Relaxed structures: amorphous Al51Si49 oxynitride with 40% N

A learned potential made each cell by melting and quenching, and set its density. DFT then relaxed only the atoms.

A cell of the glass (Al17N19O29Si16), relaxed in r2SCAN:
81
Lattice="9.8505 0 0 0 9.8505 0 0 0 9.8505" pbc="T T T"
N 4.85 7.895 0.044
Si 6.589 8.011 0.227
O 6.965 9.628 0.244
Si 6.163 1.182 0.27
O 0.204 1.503 0.386
N 7.063 2.605 0.538
N 9.69 7.112 0.893
N 1.931 9.085 0.91
N 7.886 4.845 1.113
N 2.678 6.562 1.148
N 3.71 4.01 1.246
N 4.785 0.991 1.293
Al 3.998 9.087 1.257
Si 1.033 0.59 1.469
Al 0.844 3.171 1.586
Si 1.329 7.527 1.569
Si 8.374 6.349 1.838
N 7.038 7.48 1.818
O 2.04 1.772 2.022
Si 7.603 3.405 2.043
Al 3.761 2.381 2.095
Si 2.824 5.181 2.193
N 1.371 4.519 2.704
O 0.134 0.088 2.767
N 9.069 2.793 2.788
Al 5.375 0.651 3.112
N 4.668 8.693 3.081
O 1.545 7.704 3.211
Si 6.481 8.339 3.202
O 6.553 3.44 3.276
N 7.076 0.147 3.364
O 3.608 5.829 3.524
N 8.693 5.88 3.466
Al 8.677 1.051 3.61
Al 9.739 4.392 3.804
N 4.375 1.977 3.851
Al 3.203 7.896 4.102
Al 0.658 8.981 4.318
O 6.795 7.47 4.529
Al 5.613 3.108 4.686
O 2.371 9.467 4.666
Si 8.246 6.779 4.848
O 1.992 2.502 4.937
Al 3.116 1.2 4.995
O 9.443 7.843 5.136
Al 3.494 5.352 5.193
O 9.549 0.499 5.255
N 9.766 4.108 5.663
O 4.91 4.471 5.661
O 3.03 6.983 5.737
Si 1.333 3.32 6.124
O 7.97 5.913 6.23
O 6.296 2.597 6.302
O 4.038 0.965 6.45
O 2.319 4.699 6.37
O 7.446 9.494 6.601
Si 9.029 9.833 6.832
Si 9.077 4.965 6.974
Al 6.907 1.187 7.172
Al 2.075 6.33 7.225
Al 5.319 3.853 7.322
O 1.224 2.388 7.413
O 8.631 1.415 7.695
O 0.317 6.147 7.662
N 0.146 8.954 7.949
Si 3.983 1.416 7.973
N 3.914 3.054 8.269
N 8.733 4.003 8.352
O 2.532 7.628 8.443
O 5.642 1.145 8.483
Al 9.836 2.491 8.63
O 6.18 4.642 8.58
O 3.365 5.458 8.708
O 2.992 0.528 8.824
Al 9.292 7.423 8.846
Al 1.751 9.204 8.764
O 7.551 7.298 8.998
Si 7.436 4.128 9.449
Si 3.098 3.93 9.468
Si 3.549 6.874 9.566
O 1.481 3.613 9.732

A cell of the glass (Al17N19O29Si16), relaxed in r2SCAN:
81
Lattice="9.8505 0 0 0 9.8505 0 0 0 9.8505" pbc="T T T"
N 6.378 4.217 0.001
O 5.255 8.725 0.046
Si 4.466 0.314 0.222
O 9.632 3.959 0.475
O 8.166 1.901 0.556
O 3.091 0.018 1.002
Si 1.481 9.679 1.038
N 5.446 1.433 1.074
O 1.533 5.644 1.11
O 4.243 5.896 1.161
Si 0.426 6.853 1.184
N 2.768 3.342 1.459
N 0.849 1.31 1.582
Al 5.977 5.131 1.567
N 1.153 8.262 1.781
Al 2.957 5.127 2.026
O 6.43 6.741 2.04
Al 8.829 3.018 2.085
Al 4.312 2.482 2.383
Si 1.765 2.388 2.506
Al 6.631 0.803 2.624
O 9.424 6.722 2.663
N 7.558 4.243 2.804
O 5.02 4.18 2.931
O 8.228 1.548 3.146
O 6.243 9.079 3.134
O 0.585 3.347 3.188
Si 6.073 7.504 3.43
O 5.726 2.016 3.531
Al 0.547 8.185 3.505
N 2.943 1.939 3.65
Al 8.317 5.781 3.736
Si 6.365 3.507 3.76
O 2.534 5.436 3.781
O 4.528 7.172 4.021
O 7.115 6.84 4.463
Al 1.121 4.487 4.575
O 1.927 7.788 4.563
N 0.279 9.613 4.617
Si 3.149 6.722 4.727
Al 8.914 1.119 4.783
N 9.425 5.222 5.029
Si 2.934 2.085 5.335
O 6.625 3.481 5.401
O 7.545 0.506 5.652
O 9.326 2.507 5.939
Si 1.429 9.31 5.854
N 2.31 3.618 5.954
N 4.43 1.665 6.098
O 1.742 1.203 6.176
Al 8.655 4.239 6.309
N 3.043 6.263 6.403
N 3.129 8.989 6.463
Si 5.657 2.763 6.66
Si 4.239 0.243 7.063
Al 0.904 2.76 7.056
Si 3.253 4.673 7.085
Si 7.194 0.382 7.18
N 0.855 8.259 7.2
O 5.728 9.318 7.221
N 4.927 4.172 7.292
Si 2.506 7.641 7.379
O 0.052 4.28 7.639
O 7.601 4.95 7.659
N 6.672 1.925 7.814
N 8.016 9.068 8.191
Si 6.067 5.015 8.359
O 2.599 4.614 8.55
Al 6.407 8.191 8.537
Si 9.577 8.358 8.508
O 3.996 0.782 8.591
N 5.66 6.601 8.569
O 1.121 2.306 8.772
O 2.894 7.55 8.928
Al 8.992 5.061 8.952
N 9.453 6.884 9.493
O 0.436 9.624 9.498
Al 6.605 2.404 9.675
Al 4.353 7.072 9.734
Al 9.793 1.55 9.828
Al 1.634 3.875 9.808

A cell of the glass (Al17N19O29Si16), relaxed in r2SCAN:
81
Lattice="9.8505 0 0 0 9.8505 0 0 0 9.8505" pbc="T T T"
O 4.974 5.531 0.146
O 7.868 2.246 0.413
Si 7.704 8.545 0.809
O 4.292 7.973 0.912
Si 2.968 2.056 0.992
Al 2.533 7.471 1.002
Al 0.846 9.683 0.977
O 2.565 5.711 1.065
Al 4.802 9.737 1.056
N 6.935 7.079 1.249
Si 5.33 6.631 1.286
O 6.563 9.704 1.286
N 3.792 3.483 1.446
Al 8.249 5.792 1.419
N 9.174 8.821 1.653
O 7.247 4.413 1.793
N 1.962 1.013 1.906
Si 7.84 2.932 1.891
O 1.659 8.12 2.348
Si 3.366 4.838 2.404
O 9.339 3.032 2.607
N 4.639 6.008 2.745
N 9.526 6.107 2.678
O 4.521 0.336 2.798
Si 0.076 7.729 2.789
N 6.993 2.178 3.164
Al 6.252 0.446 3.334
Al 0.316 4.544 3.335
Al 2.843 0.497 3.434
N 2.148 4.391 3.49
O 6.636 8.425 3.782
Al 5.712 6.724 4.069
Al 6.146 3.618 4.212
Al 8.556 2.394 4.408
O 9.819 8.195 4.356
O 4.451 3.521 4.478
O 6.75 5.36 4.605
Si 2.86 3.471 4.721
O 2.44 1.832 4.783
O 2.651 9.197 4.803
O 9.128 0.815 4.91
O 9.394 4.005 4.866
N 6.123 0.576 5.29
Si 6.357 8.785 5.412
N 5.028 7.703 5.507
Si 9.258 9.145 5.51
N 7.187 3.08 5.71
Al 8.069 4.785 5.779
Si 3.522 8.253 5.965
Al 1.981 0.618 6.136
O 2.395 4.212 6.082
N 7.816 8.466 6.284
Si 6.406 1.771 6.449
N 2.532 7.042 6.718
N 0.458 9.415 6.871
Si 2.553 5.42 7.126
N 8.715 5.903 7.153
N 3.263 9.464 7.184
O 5.065 2.013 7.293
O 2.039 1.845 7.525
Si 7.759 7.316 7.652
O 7.621 1.386 7.773
O 6.275 6.692 7.825
Al 1.809 8.399 7.823
O 3.851 4.846 8.049
Al 8.902 0.02 8.115
Al 3.815 1.114 8.067
N 9.457 3.309 8.267
O 1.394 5.269 8.28
Si 9.598 5.07 8.359
Al 5.644 5.221 8.417
O 6.762 3.899 8.467
Si 0.934 2.299 8.654
Si 7.864 2.786 8.737
N 8.106 8.458 8.946
O 0.251 0.902 9.287
O 1.678 8.394 9.596
O 1.969 3.001 9.725
N 3.936 1.053 9.849
Al 3.304 4.502 9.782
O 9.109 5.527 9.79

A cell of the glass (Al17N19O29Si16), relaxed in r2SCAN:
81
Lattice="9.8505 0 0 0 9.8505 0 0 0 9.8505" pbc="T T T"
O 0.49 4.496 0.04
O 8.572 2.659 0.255
Si 5.335 1.961 0.447
O 9.138 6.598 0.599
O 3.748 1.796 0.869
Si 7.476 6.802 1.042
O 2.75 8.597 0.994
N 1.041 2.042 1.06
O 7.21 5.226 1.205
Si 2.734 6.857 1.229
O 8.046 0.01 1.264
Al 9.176 1.42 1.615
Al 0.198 5.397 1.658
O 6.226 2.008 1.867
Si 2.559 2.372 1.853
N 4.142 6.442 2.087
O 2.885 3.942 2.228
N 1.481 6.49 2.284
O 6.87 7.707 2.304
Al 2.833 9.521 2.51
O 5.422 4.262 2.943
O 9.625 4.395 2.988
Si 3.959 4.968 2.977
Al 5.211 7.638 3.043
Al 8.114 9.089 3.042
O 9.207 7.778 3.134
N 2.582 1.374 3.225
Si 6.163 2.891 3.228
O 4.406 9.283 3.245
O 9.41 0.781 3.251
Si 0.861 7.467 3.524
O 1.692 8.851 3.667
O 7.656 3.061 3.829
Al 1.053 1.161 4.326
O 5.28 2.093 4.375
Si 9.019 3.855 4.371
O 7.176 9.301 4.488
Al 3.947 0.725 4.613
O 3.676 5.159 4.581
N 5.406 7.208 4.79
O 0.794 6.795 5.013
N 0.324 2.803 5.256
Si 6.11 8.582 5.509
N 8.54 5.056 5.567
O 2.321 0.887 5.716
Si 4.592 6.033 5.731
N 5.16 0.089 6.007
Al 5.986 1.817 6.001
Si 9.725 6.184 6.165
O 9.654 0.204 6.416
Al 9.135 1.932 6.64
N 7.481 2.65 6.646
N 5.691 4.884 6.61
Si 7.351 4.386 6.717
Al 1.405 3.601 6.806
N 3.586 6.697 6.915
O 6.659 8.087 6.927
O 4.685 2.162 7.192
N 0.917 5.338 7.271
Al 1.717 0.652 7.377
N 9.106 7.28 7.41
Si 9.339 8.947 7.62
Al 4.799 0.461 7.812
O 2.986 4.139 7.753
Si 2.575 5.818 7.839
Al 4.771 3.771 7.871
N 0.695 2.3 7.98
Al 7.236 6.894 7.979
O 3.175 0.013 8.251
N 7.873 5.071 8.285
O 0.958 9.111 8.355
O 8.298 9.766 8.539
Al 9.606 5.815 8.783
Al 2.47 8.456 9.055
N 5.793 0.532 9.42
N 2.367 6.618 9.379
N 5.577 3.408 9.468
Si 0.342 2.861 9.61
N 6.932 7.719 9.586
Si 7.165 9.418 9.699
Al 7.228 4.049 9.758

A cell of the glass (Al16N20O28Si17), relaxed in r2SCAN:
81
Lattice="9.8786 0 0 0 9.8786 0 0 0 9.8786" pbc="T T T"
O 5.855 1.241 0.017
N 2.759 6.326 0.08
Si 3.892 7.561 0.401
N 3.424 9.202 0.529
N 4.476 3.501 0.598
O 0.587 8.598 0.571
O 8.358 0.79 0.763
O 7.25 4.418 0.817
O 7.105 6.946 0.964
Al 4.835 0.262 1.241
O 1.752 4.18 1.226
Al 3.493 5.044 1.304
Si 7.847 5.645 1.699
N 9.465 5.862 1.742
O 6.261 9.189 1.765
N 4.383 6.85 1.931
Al 0.294 7.542 2.012
Si 4.667 2.995 2.304
Al 7.843 9.844 2.348
Al 6.061 7.442 2.381
N 4.312 1.365 2.563
Al 1.009 5.1 2.651
O 6.182 3.26 2.848
N 1.721 6.848 2.857
O 8.779 8.369 2.887
N 3.716 4.203 3.021
N 7.01 5.871 3.197
Si 3.261 7.22 3.299
O 7.863 1.05 3.644
N 3.814 8.758 3.829
Si 3.682 0.63 3.969
Si 6.664 4.333 3.98
N 0.819 4.063 4.098
O 6.481 8.195 4.139
Al 8.038 7.209 4.156
O 2.28 1.282 4.328
N 8.12 3.691 4.527
Si 3.94 4.674 4.638
O 3.716 6.281 4.575
Si 8.147 2.01 4.886
Si 5.136 8.726 4.943
Al 1.427 2.608 5.04
Si 9.445 4.65 5.049
N 4.817 0.516 5.347
N 5.514 4.327 5.276
N 8.989 6.326 5.367
O 9.63 1.541 5.497
O 2.959 3.86 5.712
O 7.108 1.948 6.111
O 5.198 7.757 6.248
Al 6.027 3.172 6.609
O 9.769 4.282 6.64
O 1.672 2.02 6.88
Si 4.773 0.612 7.048
Al 0.291 0.998 7.124
Al 9.146 5.843 7.123
Al 2.877 3.149 7.285
O 3.017 6.705 7.336
O 3.653 9.369 7.545
Si 4.246 7.808 7.552
O 6.158 0.094 7.653
N 4.52 2.318 7.678
O 0.876 9.453 8.084
O 0.558 6.62 8.223
O 8.747 1.188 8.272
N 7.818 5.735 8.343
O 6.629 3.356 8.473
O 2.023 4.26 8.501
Si 2.107 6.028 8.495
O 8.038 8.488 8.823
Al 7.276 0.268 8.938
Al 9.788 8.199 8.874
N 5.086 7.451 8.986
Al 6.875 7.107 9.088
Si 7.861 4.312 9.204
Si 5.278 2.663 9.281
N 9.324 3.443 9.526
Si 9.345 1.738 9.73
Si 1.152 3.438 9.821
Al 1.835 9.807 9.776
N 1.182 1.694 9.872

A cell of the glass (Al17N19O29Si16), relaxed in r2SCAN:
81
Lattice="9.8505 0 0 0 9.8505 0 0 0 9.8505" pbc="T T T"
Al 1.218 2.787 0.11
O 6.846 6.807 0.073
Al 2.295 7.569 0.134
Si 4.671 1.219 0.171
N 4.145 2.929 0.383
N 9.67 6.934 0.432
O 4.239 7.542 0.409
O 6.317 0.999 0.522
Si 0.313 5.311 0.785
Al 7.594 3.268 0.898
O 8.472 4.864 1.138
O 8.441 9.227 1.103
O 1.996 6.056 1.22
N 3.886 0.186 1.267
N 1.475 8.768 1.364
O 0.75 3.853 1.542
O 6.176 4.193 1.504
O 1.482 1.636 1.647
Al 6.992 5.815 1.58
Si 9.698 8.241 1.566
Si 7.414 0.542 1.683
N 8.294 1.967 1.918
Si 4.633 3.605 1.878
Si 2.344 0.258 1.987
Al 4.727 8.58 2.024
Al 0.083 2.495 2.551
N 4.027 5.034 2.679
Si 2.622 5.979 2.739
N 6.437 9.512 2.912
O 4.686 2.47 3.013
N 6.365 6.623 3.104
N 9.248 7.745 3.162
N 3.631 7.449 3.382
N 2.686 0.264 3.703
Si 4.873 6.138 3.725
N 1.389 5.589 3.839
Al 7.476 7.96 3.809
N 0.144 3.051 4.242
Al 3.671 1.797 4.265
Si 0.329 6.936 4.369
Si 6.435 0.407 4.555
O 7.437 1.629 4.626
Si 2.808 8.651 4.597
Si 1.358 4.063 4.838
O 2.758 3.195 4.947
O 5 0.92 5.281
Al 8.691 2.517 5.344
O 4.741 5.666 5.313
O 8.88 6.377 5.268
N 1.362 7.921 5.284
N 7.014 8.853 5.387
O 7.928 4.015 6.134
N 3.477 8.778 6.161
N 0.805 4.734 6.369
Si 9.055 5.213 6.385
O 9.39 1.884 6.83
Si 4.673 4.98 6.763
Si 2 8.278 6.916
Al 4.652 0.031 6.977
O 5.428 3.556 7.038
Si 7.23 8.981 7.071
O 7.198 0.677 7.516
O 3.325 4.585 7.579
O 1.318 9.585 7.566
Al 6.953 4.33 7.688
Al 0.919 1.344 7.788
Al 1.726 5.339 7.829
O 5.637 5.81 7.836
O 8.401 8.202 7.801
O 5.747 8.525 7.78
O 8.362 5.581 7.859
N 2.109 7.103 8.172
N 4.413 1.138 8.35
Al 8.292 1.751 8.274
Al 3.844 2.878 8.342
O 2.087 2.485 8.414
O 7.465 3.191 8.943
Al 8.407 6.994 9.002
Al 5.404 7.233 8.951
O 0.846 4.619 9.209
O 9.754 1.7 9.266
